Relaxed structures: AlP/GaAs on GaAs(110)

Each layer is strained to the substrate's lattice, and an alloy is one quasirandom cell.

A superlattice of the two layers (Al8As8Ga8P8), relaxed in r2SCAN:
32
Lattice="3.9959 0 0 0 5.651 0 0 0 31.1598" pbc="T T T"
P 1.998 4.243 0.963
Al 0 5.594 0.98
Al 1.998 2.782 2.845
P 0 1.412 2.855
P 1.998 4.236 4.74
Al 0 5.614 4.748
P 0 1.412 6.643
Al 1.998 2.79 6.638
P 1.998 4.238 8.534
Al 0 5.615 8.538
P 0 1.411 10.436
Al 1.998 2.788 10.428
P 1.998 4.237 12.322
Al 0 5.608 12.331
P 0 1.417 14.213
Al 1.998 2.769 14.196
Ga 0 0.031 16.148
As 1.998 4.247 16.16
As 0 1.433 18.161
Ga 1.998 2.853 18.173
Ga 0 0.023 20.164
As 1.998 4.26 20.172
As 0 1.432 22.165
Ga 1.998 2.846 22.169
Ga 0 0.021 24.167
As 1.998 4.258 24.171
As 0 1.434 26.164
Ga 1.998 2.848 26.172
Ga 0 0.028 28.163
As 1.998 4.258 28.176
As 0 1.421 30.176
Ga 1.998 2.857 30.188
